Relaxed structures from a DFT study of atomic H adsorbed on Rh(111) precovered with 6.0 CH3 per nm²

They can include metastable forms and reference structures, such as a clean host or a free molecule. Learned potentials proposed many of the starting structures, and made any amorphous part.

A slab (C6H19Rh64), relaxed in rev-vdW-DF2 with the first 32 atoms held:
89
Lattice="10.7803 0 0 -5.3901 9.336 0 0 0 22.5" pbc="T T F"
Rh 0 1.556 6
Rh 2.695 1.556 6
Rh 5.39 1.556 6
Rh 8.085 1.556 6
Rh -1.347 3.89 6
Rh 1.347 3.89 6
Rh 4.043 3.89 6
Rh 6.738 3.89 6
Rh -2.695 6.224 6
Rh 0 6.224 6
Rh 2.695 6.224 6
Rh 5.39 6.224 6
Rh -4.043 8.558 6
Rh -1.348 8.558 6
Rh 1.348 8.558 6
Rh 4.043 8.558 6
Rh 1.347 0.778 8.2
Rh 4.043 0.778 8.2
Rh 6.738 0.778 8.2
Rh 9.433 0.778 8.2
Rh 0 3.112 8.2
Rh 2.695 3.112 8.2
Rh 5.39 3.112 8.2
Rh 8.085 3.112 8.2
Rh -1.347 5.446 8.2
Rh 1.347 5.446 8.2
Rh 4.043 5.446 8.2
Rh 6.738 5.446 8.2
Rh -2.695 7.78 8.2
Rh 0 7.78 8.2
Rh 2.695 7.78 8.2
Rh 5.39 7.78 8.2
Rh 2.688 0.005 10.385
Rh 8.075 0.002 10.371
Rh 10.779 -0.001 10.374
Rh -1.35 2.345 10.374
Rh 1.35 2.334 10.369
Rh 4.031 2.327 10.373
Rh 6.729 2.347 10.366
Rh -0.013 4.67 10.372
Rh 2.686 4.682 10.373
Rh 5.396 4.669 10.375
Rh 8.078 4.668 10.39
Rh -4.043 7.011 10.371
Rh -1.352 7.005 10.366
Rh 1.345 7.007 10.387
Rh 4.031 6.999 10.367
Rh -0.002 9.333 10.377
Rh -0.014 1.556 12.514
Rh 5.37 1.564 12.512
Rh 8.084 1.57 12.505
Rh 1.338 3.909 12.508
Rh 4.027 3.897 12.502
Rh -2.724 6.213 12.545
Rh 0.01 6.228 12.546
Rh 5.386 6.227 12.512
Rh -1.375 8.584 12.55
Rh 4.017 8.571 12.51
Rh 2.68 1.572 12.645
Rh -1.334 3.875 12.646
Rh 2.697 6.231 12.65
Rh -4.084 8.557 12.632
Rh 1.343 8.597 12.641
Rh 6.714 3.888 12.651
H -1.349 6.998 13.508
C 2.734 1.774 14.721
C -0.944 3.794 14.699
C 6.465 3.915 14.722
C 2.758 6.104 14.731
C -4.421 8.229 14.672
C 1.128 9.091 14.664
H 5.887 0.642 14.855
H 0.134 3.841 14.929
H 5.889 7.255 14.889
H 3.187 2.733 15.013
H 5.401 3.866 15.003
H 3.374 5.247 15.042
H 3.333 0.942 15.122
H 1.706 1.718 15.109
H -1.361 2.855 15.093
H 6.996 3.045 15.135
H -1.452 4.659 15.148
H 6.906 4.846 15.109
H 1.73 5.978 15.106
H 3.19 7.035 15.125
H 0.668 8.212 15.138
H -3.428 8.267 15.145
H -5.063 9.034 15.061
H 2.133 9.273 15.075

A slab (C6H19Rh64), relaxed in rev-vdW-DF2 with the first 32 atoms held:
89
Lattice="10.7803 0 0 -5.3901 9.336 0 0 0 22.5" pbc="T T F"
Rh 0 1.556 6
Rh 2.695 1.556 6
Rh 5.39 1.556 6
Rh 8.085 1.556 6
Rh -1.347 3.89 6
Rh 1.347 3.89 6
Rh 4.043 3.89 6
Rh 6.738 3.89 6
Rh -2.695 6.224 6
Rh 0 6.224 6
Rh 2.695 6.224 6
Rh 5.39 6.224 6
Rh -4.043 8.558 6
Rh -1.348 8.558 6
Rh 1.348 8.558 6
Rh 4.043 8.558 6
Rh 1.347 0.778 8.2
Rh 4.043 0.778 8.2
Rh 6.738 0.778 8.2
Rh 9.433 0.778 8.2
Rh 0 3.112 8.2
Rh 2.695 3.112 8.2
Rh 5.39 3.112 8.2
Rh 8.085 3.112 8.2
Rh -1.347 5.446 8.2
Rh 1.347 5.446 8.2
Rh 4.043 5.446 8.2
Rh 6.738 5.446 8.2
Rh -2.695 7.78 8.2
Rh 0 7.78 8.2
Rh 2.695 7.78 8.2
Rh 5.39 7.78 8.2
Rh 1.344 2.337 10.35
Rh 0.002 0.005 10.38
Rh 5.385 0.001 10.358
Rh 4.041 2.339 10.379
Rh 6.73 2.345 10.372
Rh 9.424 2.332 10.377
Rh -2.696 4.673 10.367
Rh 0 4.684 10.374
Rh 2.69 4.662 10.382
Rh 5.378 4.671 10.375
Rh -4.045 7.013 10.376
Rh -1.35 6.999 10.383
Rh 1.344 7.003 10.394
Rh 4.047 6.999 10.376
Rh -2.704 9.333 10.369
Rh 2.696 9.334 10.365
Rh -0.013 1.549 12.545
Rh 2.708 1.548 12.501
Rh -1.348 3.892 12.544
Rh 1.341 3.903 12.545
Rh 6.732 3.904 12.544
Rh -2.695 6.24 12.545
Rh 2.69 6.203 12.538
Rh -1.377 8.561 12.509
Rh 4.074 8.561 12.542
Rh 5.369 1.57 12.559
Rh 8.065 1.566 12.559
Rh 4.006 3.878 12.644
Rh 5.38 6.232 12.562
Rh 1.316 8.566 12.572
Rh -0.027 6.259 12.655
Rh -4.043 8.602 12.655
H 2.766 7.733 13.509
C 6.661 0.864 14.238
C -0.042 3.092 14.205
C 6.735 5.457 14.204
H 7.582 1.374 14.63
H -0.039 2.054 14.628
H -0.949 3.587 14.638
H 0.837 3.624 14.643
H 6.757 4.417 14.622
H -3.154 5.982 14.628
H 5.79 1.425 14.664
C 3.798 3.778 14.723
H 5.838 5.954 14.655
C -0.122 6.46 14.732
C -3.966 8.805 14.733
H 1.251 9.191 14.705
H 1.67 0.5 15.03
H 3.154 2.935 15.019
H -0.449 7.471 15.023
H 3.363 4.722 15.088
H -0.828 5.727 15.149
H 0.888 6.272 15.127
H -3.183 8.135 15.121
H 5.834 8.523 15.147
H 4.793 3.635 15.17

A slab (C6H19Rh64), relaxed in rev-vdW-DF2 with the first 32 atoms held:
89
Lattice="10.7803 0 0 -5.3901 9.336 0 0 0 22.5" pbc="T T F"
Rh 0 1.556 6
Rh 2.695 1.556 6
Rh 5.39 1.556 6
Rh 8.085 1.556 6
Rh -1.347 3.89 6
Rh 1.347 3.89 6
Rh 4.043 3.89 6
Rh 6.738 3.89 6
Rh -2.695 6.224 6
Rh 0 6.224 6
Rh 2.695 6.224 6
Rh 5.39 6.224 6
Rh -4.043 8.558 6
Rh -1.348 8.558 6
Rh 1.348 8.558 6
Rh 4.043 8.558 6
Rh 1.347 0.778 8.2
Rh 4.043 0.778 8.2
Rh 6.738 0.778 8.2
Rh 9.433 0.778 8.2
Rh 0 3.112 8.2
Rh 2.695 3.112 8.2
Rh 5.39 3.112 8.2
Rh 8.085 3.112 8.2
Rh -1.347 5.446 8.2
Rh 1.347 5.446 8.2
Rh 4.043 5.446 8.2
Rh 6.738 5.446 8.2
Rh -2.695 7.78 8.2
Rh 0 7.78 8.2
Rh 2.695 7.78 8.2
Rh 5.39 7.78 8.2
Rh -0.001 0.008 10.387
Rh 2.682 -0.001 10.37
Rh 5.388 0 10.369
Rh 8.076 0.001 10.372
Rh 1.337 2.333 10.364
Rh 4.044 2.339 10.398
Rh 6.729 2.347 10.378
Rh 9.432 2.329 10.371
Rh 0.001 4.682 10.371
Rh 2.701 4.667 10.378
Rh 5.384 4.666 10.389
Rh 8.068 4.669 10.37
Rh -1.347 7 10.364
Rh 1.339 7.005 10.387
Rh 4.037 7.008 10.362
Rh 6.728 7.013 10.371
Rh 2.667 1.553 12.511
Rh 8.098 1.588 12.503
Rh -1.361 3.903 12.5
Rh 1.333 3.903 12.508
Rh -2.712 6.23 12.502
Rh 2.678 6.232 12.538
Rh 5.373 6.229 12.513
Rh -1.389 8.551 12.503
Rh 4.054 8.576 12.539
Rh -0.016 1.58 12.642
Rh 5.359 1.563 12.577
Rh 6.739 3.909 12.649
Rh -0.032 6.22 12.644
Rh 1.295 8.609 12.649
Rh 4.005 3.902 12.65
Rh -4.048 8.547 12.652
H 2.695 7.791 13.532
C 6.136 0.33 14.417
H 5.469 1.261 14.49
C -0.25 1.801 14.707
C 3.527 3.995 14.684
C 6.952 4.101 14.718
C -0.109 6.097 14.728
C -3.932 8.234 14.714
H 7.062 0.61 14.943
H 2.452 3.865 14.895
H -0.876 2.669 14.967
H 7.99 4.344 14.99
H -0.293 5.059 15.044
H -3.33 7.345 14.964
H 0.185 8.909 14.988
H 10.063 0.883 15.095
H 0.754 1.925 15.14
H 6.285 4.899 15.077
H 3.854 4.972 15.072
H 0.861 6.435 15.12
H -0.917 6.743 15.103
H 5.827 8.104 15.102
H 6.666 3.143 15.175
H 4.092 3.185 15.169
H -3.468 9.13 15.151

A slab (C6H19Rh64), relaxed in rev-vdW-DF2 with the first 32 atoms held:
89
Lattice="10.7803 0 0 -5.3901 9.336 0 0 0 22.5" pbc="T T F"
Rh 0 1.556 6
Rh 2.695 1.556 6
Rh 5.39 1.556 6
Rh 8.085 1.556 6
Rh -1.347 3.89 6
Rh 1.347 3.89 6
Rh 4.043 3.89 6
Rh 6.738 3.89 6
Rh -2.695 6.224 6
Rh 0 6.224 6
Rh 2.695 6.224 6
Rh 5.39 6.224 6
Rh -4.043 8.558 6
Rh -1.348 8.558 6
Rh 1.348 8.558 6
Rh 4.043 8.558 6
Rh 1.347 0.778 8.2
Rh 4.043 0.778 8.2
Rh 6.738 0.778 8.2
Rh 9.433 0.778 8.2
Rh 0 3.112 8.2
Rh 2.695 3.112 8.2
Rh 5.39 3.112 8.2
Rh 8.085 3.112 8.2
Rh -1.347 5.446 8.2
Rh 1.347 5.446 8.2
Rh 4.043 5.446 8.2
Rh 6.738 5.446 8.2
Rh -2.695 7.78 8.2
Rh 0 7.78 8.2
Rh 2.695 7.78 8.2
Rh 5.39 7.78 8.2
Rh -0.003 0.004 10.369
Rh 8.079 0.002 10.383
Rh -1.346 2.334 10.377
Rh 1.342 2.329 10.377
Rh 4.039 2.337 10.358
Rh 6.735 2.339 10.375
Rh -2.699 4.681 10.377
Rh -0.011 4.669 10.38
Rh 2.689 4.671 10.357
Rh 5.399 4.676 10.38
Rh -1.359 7.007 10.387
Rh 1.343 7.013 10.38
Rh 4.05 7.002 10.372
Rh 6.733 6.999 10.389
Rh -2.697 9.332 10.354
Rh 0.004 9.332 10.375
Rh 5.375 1.564 12.547
Rh 8.079 1.552 12.54
Rh 1.341 3.868 12.54
Rh 4.036 3.91 12.507
Rh -0.024 6.241 12.538
Rh 2.704 6.229 12.539
Rh -4.07 8.55 12.505
Rh -1.346 8.563 12.54
Rh 4.035 8.57 12.505
Rh 0.022 1.532 12.648
Rh 2.68 1.574 12.553
Rh -1.347 3.89 12.564
Rh 6.715 3.908 12.561
Rh 5.359 6.229 12.644
Rh -2.692 6.258 12.643
Rh 1.374 8.562 12.66
H 1.318 5.433 13.517
C 4.009 0.846 14.207
C 8.054 3.095 14.201
H 3.114 1.37 14.634
H 4.896 1.389 14.625
H 8.055 2.064 14.632
H -1.841 3.618 14.645
H 7.146 3.604 14.622
C 0.123 1.298 14.721
C 4.948 6.292 14.694
C -2.507 6.498 14.713
C 1.538 8.522 14.74
H -1.361 9.16 14.654
H 3.871 6.222 14.919
H 0.905 0.578 15.009
H -1.449 6.476 15.015
H -2.966 7.445 15.035
H 2.546 8.201 15.042
H 9.936 0.929 15.093
H 5.347 7.236 15.093
H 0.798 7.802 15.122
H 6.725 0.184 15.154
H 0.351 2.283 15.158
H 5.464 5.436 15.154
H -3.044 5.666 15.188

A slab (C6H19Rh64), relaxed in rev-vdW-DF2 with the first 32 atoms held:
89
Lattice="10.7803 0 0 -5.3901 9.336 0 0 0 22.5" pbc="T T F"
Rh 0 1.556 6
Rh 2.695 1.556 6
Rh 5.39 1.556 6
Rh 8.085 1.556 6
Rh -1.347 3.89 6
Rh 1.347 3.89 6
Rh 4.043 3.89 6
Rh 6.738 3.89 6
Rh -2.695 6.224 6
Rh 0 6.224 6
Rh 2.695 6.224 6
Rh 5.39 6.224 6
Rh -4.043 8.558 6
Rh -1.348 8.558 6
Rh 1.348 8.558 6
Rh 4.043 8.558 6
Rh 1.347 0.778 8.2
Rh 4.043 0.778 8.2
Rh 6.738 0.778 8.2
Rh 9.433 0.778 8.2
Rh 0 3.112 8.2
Rh 2.695 3.112 8.2
Rh 5.39 3.112 8.2
Rh 8.085 3.112 8.2
Rh -1.347 5.446 8.2
Rh 1.347 5.446 8.2
Rh 4.043 5.446 8.2
Rh 6.738 5.446 8.2
Rh -2.695 7.78 8.2
Rh 0 7.78 8.2
Rh 2.695 7.78 8.2
Rh 5.39 7.78 8.2
Rh 0.001 0.002 10.392
Rh 2.687 0.003 10.388
Rh -1.348 2.335 10.362
Rh 1.352 2.33 10.377
Rh 4.029 2.326 10.373
Rh 6.727 2.343 10.364
Rh -0.001 4.674 10.361
Rh 2.686 4.676 10.388
Rh 5.39 4.668 10.371
Rh 8.079 4.666 10.382
Rh -4.046 7.015 10.369
Rh -1.349 7.007 10.365
Rh 1.349 7.007 10.387
Rh 4.031 6.997 10.367
Rh 0 9.33 10.374
Rh 2.684 9.332 10.368
Rh 5.382 1.566 12.505
Rh 8.064 1.552 12.499
Rh 1.343 3.9 12.545
Rh 4.034 3.889 12.506
Rh -2.722 6.21 12.541
Rh 0.01 6.24 12.547
Rh 5.392 6.218 12.512
Rh -1.367 8.574 12.549
Rh 4.019 8.564 12.508
Rh 2.717 1.549 12.648
Rh -0.014 1.551 12.564
Rh -1.368 3.891 12.556
Rh 2.704 6.22 12.644
Rh -4.08 8.55 12.629
Rh 1.347 8.587 12.642
Rh 6.725 3.887 12.651
H -1.343 6.979 13.516
C -0.064 3.143 14.207
H -0.092 2.108 14.637
H 0.842 3.638 14.636
H -0.948 3.679 14.643
C 2.982 1.619 14.718
C 6.701 3.862 14.736
C 2.812 6.049 14.723
C -4.407 8.169 14.663
C 1.206 8.996 14.689
H 6.074 0.606 14.91
H 5.958 7.166 14.866
H 3.702 0.849 15.035
H 3.349 2.61 15.027
H 3.363 5.142 15.015
H 7.276 2.995 15.097
H 5.661 3.784 15.089
H 7.152 4.794 15.109
H 1.788 6.01 15.124
H 3.331 6.936 15.114
H 0.653 8.159 15.139
H -3.42 8.254 15.14
H -5.097 8.927 15.068
H 2.228 9.045 15.095
H 2.008 1.419 15.186

A slab (C6H18Rh64), relaxed in rev-vdW-DF2 with the first 32 atoms held:
88
Lattice="10.7803 0 0 -5.3901 9.336 0 0 0 22.5" pbc="T T F"
Rh 0 1.556 6
Rh 2.695 1.556 6
Rh 5.39 1.556 6
Rh 8.085 1.556 6
Rh -1.347 3.89 6
Rh 1.347 3.89 6
Rh 4.043 3.89 6
Rh 6.738 3.89 6
Rh -2.695 6.224 6
Rh 0 6.224 6
Rh 2.695 6.224 6
Rh 5.39 6.224 6
Rh -4.043 8.558 6
Rh -1.348 8.558 6
Rh 1.348 8.558 6
Rh 4.043 8.558 6
Rh 1.347 0.778 8.2
Rh 4.043 0.778 8.2
Rh 6.738 0.778 8.2
Rh 9.433 0.778 8.2
Rh 0 3.112 8.2
Rh 2.695 3.112 8.2
Rh 5.39 3.112 8.2
Rh 8.085 3.112 8.2
Rh -1.347 5.446 8.2
Rh 1.347 5.446 8.2
Rh 4.043 5.446 8.2
Rh 6.738 5.446 8.2
Rh -2.695 7.78 8.2
Rh 0 7.78 8.2
Rh 2.695 7.78 8.2
Rh 5.39 7.78 8.2
Rh -0.004 0.004 10.369
Rh 8.079 0.003 10.383
Rh -1.346 2.333 10.377
Rh 1.342 2.327 10.378
Rh 4.04 2.335 10.36
Rh 6.736 2.339 10.378
Rh -2.7 4.681 10.379
Rh -0.014 4.667 10.375
Rh 2.69 4.67 10.353
Rh 5.401 4.676 10.381
Rh -1.361 7.009 10.389
Rh 1.343 7.014 10.374
Rh 4.053 7.004 10.371
Rh 6.733 6.999 10.39
Rh -2.698 9.332 10.355
Rh 0.003 9.333 10.376
Rh 5.375 1.565 12.548
Rh 8.079 1.552 12.543
Rh 1.341 3.897 12.517
Rh 4.024 3.917 12.505
Rh 0.004 6.224 12.513
Rh 2.68 6.215 12.514
Rh -4.071 8.55 12.505
Rh -1.344 8.56 12.54
Rh 4.036 8.57 12.507
Rh 2.678 1.578 12.558
Rh -1.334 3.897 12.564
Rh 6.716 3.908 12.562
Rh 5.356 6.229 12.648
Rh -2.686 6.259 12.646
Rh 0.023 1.536 12.652
Rh 1.374 8.541 12.654
C 4.014 0.847 14.204
C 8.052 3.096 14.199
H 3.12 1.371 14.635
H 4.902 1.388 14.624
H 8.052 2.066 14.635
H -1.839 3.618 14.638
H 7.148 3.607 14.624
H -1.355 9.159 14.649
C 0.121 1.298 14.724
C 4.94 6.284 14.695
C -2.508 6.505 14.714
C 1.533 8.454 14.733
H 3.865 6.193 14.919
H 0.906 0.581 15.013
H -1.45 6.493 15.019
H -2.974 7.449 15.035
H 2.551 8.168 15.037
H 9.934 0.922 15.093
H 5.32 7.237 15.096
H 0.819 7.704 15.109
H 6.682 0.104 15.158
H 0.341 2.282 15.165
H 5.471 5.44 15.158
H -3.038 5.669 15.19
